Relaxed crystal structures

WSi2O7 (P4212), relaxed in r2SCAN:
{"group": "P42_12", "cell": {"a": 8.577, "c": 8.175}, "sites": [["W", "2c", 0, 0.5, 0.279], ["W", "2c", 0, 0.5, 0.7944], ["Si", "8g", 0.1256, 0.1245, 0.3039], ["O", "2c", 0, 0.5, 0.4908], ["O", "2c", 0, 0.5, 1.0048], ["O", "4d", 0, 0, 0.236], ["O", "4f", 0.1236, 0.1236, 0.5], ["O", "8g", 0.2975, 0.0784, 0.2405], ["O", "8g", 0.0829, 0.2977, 0.2427]]}

W4Si8O27 (P4), relaxed in r2SCAN:
{"group": "P4", "cell": {"a": 8.593, "c": 8.095}, "sites": [["W", "1a", 0, 0, 0.279], ["W", "1a", 0, 0, 0.7896], ["W", "1b", 0.5, 0.5, 0.2738], ["W", "1b", 0.5, 0.5, 0.7257], ["Si", "4d", 0.127, 0.6235, 0.3003], ["Si", "4d", 0.1266, 0.6243, 0.6974], ["O", "1a", 0, 0, 0.4934], ["O", "1a", 0, 0, 0.0026], ["O", "1b", 0.5, 0.5, 0.4993], ["O", "2c", 0, 0.5, 0.2341], ["O", "2c", 0, 0.5, 0.7632], ["O", "4d", 0.1344, 0.6171, 0.499], ["O", "4d", 0.0794, 0.7968, 0.2445], ["O", "4d", 0.0772, 0.797, 0.7554], ["O", "4d", 0.2972, 0.5807, 0.2292], ["O", "4d", 0.2972, 0.5831, 0.7687]]}

TiWSiO7 (P21), relaxed in r2SCAN:
{"group": "P2_1", "cell": {"a": 8.864, "b": 8.865, "c": 8.463, "beta": 89.04}, "sites": [["W", "2a", 0.7476, 0.4773, 0.2795], ["W", "2a", 0.7508, 0.5, 0.8051], ["Si", "2a", 0.8858, 0.1188, 0.2975], ["Si", "2a", 0.6176, 0.8578, 0.7033], ["Ti", "2a", 0.6255, 0.8621, 0.3007], ["Ti", "2a", 0.8743, 0.1182, 0.7], ["O", "2a", 0.7468, 0.4809, 0.4825], ["O", "2a", 0.7493, 0.4925, 0.0076], ["O", "2a", 0.7718, -0.0086, 0.232], ["O", "2a", 0.7305, 0.9861, 0.7688], ["O", "2a", 0.8795, 0.1154, 0.4891], ["O", "2a", 0.6253, 0.8602, 0.5117], ["O", "2a", 0.0566, 0.0851, 0.2377], ["O", "2a", 0.8352, 0.2845, 0.2393], ["O", "2a", 0.4403, 0.9188, 0.2354], ["O", "2a", 0.6631, 0.6714, 0.2427], ["O", "2a", 0.0588, 0.0634, 0.7615], ["O", "2a", 0.8343, 0.3099, 0.7616], ["O", "2a", 0.4455, 0.8916, 0.7583], ["O", "2a", 0.6678, 0.6935, 0.7664]]}

TiW2Si3O14 (C2), relaxed in r2SCAN:
{"group": "C2", "cell": {"a": 12.426, "b": 12.182, "c": 8.232, "beta": 89.9}, "sites": [["W", "4c", 0.2558, 0.2478, 0.2799], ["W", "4c", 0.2585, 0.25, 0.7973], ["Ti", "4c", 0.0014, 0.1284, 0.2823], ["Si", "4c", 0.0011, 0.8736, 0.3092], ["Si", "4c", 0.3759, -0.005, 0.3046], ["Si", "4c", 0.625, -0.0029, 0.3051], ["O", "4c", 0.2432, 0.2399, 0.4887], ["O", "4c", 0.2728, 0.2594, 0.0042], ["O", "4c", 0.0025, 0.9885, 0.2131], ["O", "2b", 0, 0.1365, 0.5], ["O", "2b", 0, 0.8992, 0.5], ["O", "4c", 0.1211, 0.1939, 0.2103], ["O", "4c", 0.8798, 0.191, 0.2098], ["O", "4c", 0.1076, 0.8056, 0.2673], ["O", "4c", 0.8958, 0.8051, 0.2614], ["O", "4c", 0.5006, -0.0113, 0.2421], ["O", "4c", 0.3766, 0, 0.4998], ["O", "4c", 0.316, 0.1054, 0.242], ["O", "4c", 0.3068, 0.8892, 0.2445], ["O", "4c", 0.6833, 0.1072, 0.2364], ["O", "4c", 0.696, 0.8916, 0.2513]]}

WSi2O7 (Pmma), relaxed in r2SCAN:
{"group": "Pmma", "cell": {"a": 10.562, "b": 7.228, "c": 8.17}, "sites": [["W", "2e", 0.25, 0, 0.2792], ["W", "2e", 0.25, 0, 0.7942], ["Si", "8l", -0.0008, 0.2908, 0.3038], ["O", "2e", 0.25, 0, 0.4912], ["O", "2e", 0.25, 0, 0.0047], ["O", "4h", 0, 0.2931, 0.5], ["O", "4j", -0.0022, 0.5, 0.2351], ["O", "8l", 0.1247, 0.1841, 0.2427], ["O", "8l", 0.8745, 0.1829, 0.2409]]}

GeW2Si3O14 (P2), relaxed in r2SCAN:
{"group": "P2", "cell": {"a": 8.655, "b": 8.237, "c": 8.621, "beta": 90.37}, "sites": [["W", "1c", 0.5, 0.277, 0], ["W", "1c", 0.5, 0.792, 0], ["W", "1b", 0, 0.718, 0.5], ["W", "1b", 0, 0.1996, 0.5], ["Ge", "2e", 0.1293, 0.3005, 0.1226], ["Si", "2e", 0.127, 0.7011, 0.1211], ["Si", "2e", 0.6277, 0.3021, 0.3768], ["Si", "2e", 0.6253, 0.6919, 0.3754], ["O", "1c", 0.5, 0.4871, 0], ["O", "1c", 0.5, -0.0002, 0], ["O", "1b", 0, 0.5084, 0.5], ["O", "1b", 0, 0.9903, 0.5], ["O", "1a", 0, 0.205, 0], ["O", "1a", 0, 0.7721, 0], ["O", "1d", 0.5, 0.2377, 0.5], ["O", "1d", 0.5, 0.7571, 0.5], ["O", "2e", 0.1321, 0.5067, 0.1022], ["O", "2e", 0.6287, 0.4971, 0.3807], ["O", "2e", 0.0798, 0.2436, 0.3064], ["O", "2e", 0.3094, 0.2231, 0.0891], ["O", "2e", 0.2976, 0.7658, 0.0788], ["O", "2e", 0.0811, 0.7483, 0.2964], ["O", "2e", 0.7978, 0.2341, 0.4198], ["O", "2e", 0.5883, 0.2467, 0.2013], ["O", "2e", 0.5781, 0.7522, 0.2024], ["O", "2e", 0.7974, 0.7547, 0.4188]]}

WSi2O7 (P4bm), relaxed in r2SCAN:
{"group": "P4bm", "cell": {"a": 8.58, "c": 8.16}, "sites": [["W", "2a", 0, 0, 0.279], ["W", "2a", 0, 0, 0.7927], ["Si", "4c", 0.1248, 0.6248, 0.3027], ["Si", "4c", 0.1252, 0.6252, 0.6957], ["O", "2a", 0, 0, 0.4914], ["O", "2a", 0, 0, 0.0034], ["O", "2b", 0.5, 0, 0.2341], ["O", "2b", 0.5, 0, 0.764], ["O", "4c", 0.1232, 0.6232, 0.4996], ["O", "8d", 0.2974, 0.5805, 0.2418], ["O", "8d", 0.2978, 0.5808, 0.7589]]}

WSi2O7 (P42212), relaxed in r2SCAN:
{"group": "P4_22_12", "cell": {"a": 8.573, "c": 8.139}, "sites": [["W", "4d", 0, 0.5, 0.2886], ["Si", "8g", 0.1248, 0.125, 0.3033], ["O", "4d", 0, 0.5, 0.5006], ["O", "4c", 0, 0, 0.2336], ["O", "4f", 0.1226, 0.1226, 0.5], ["O", "8g", 0.2967, 0.0812, 0.2381], ["O", "8g", 0.0803, 0.2986, 0.243]]}
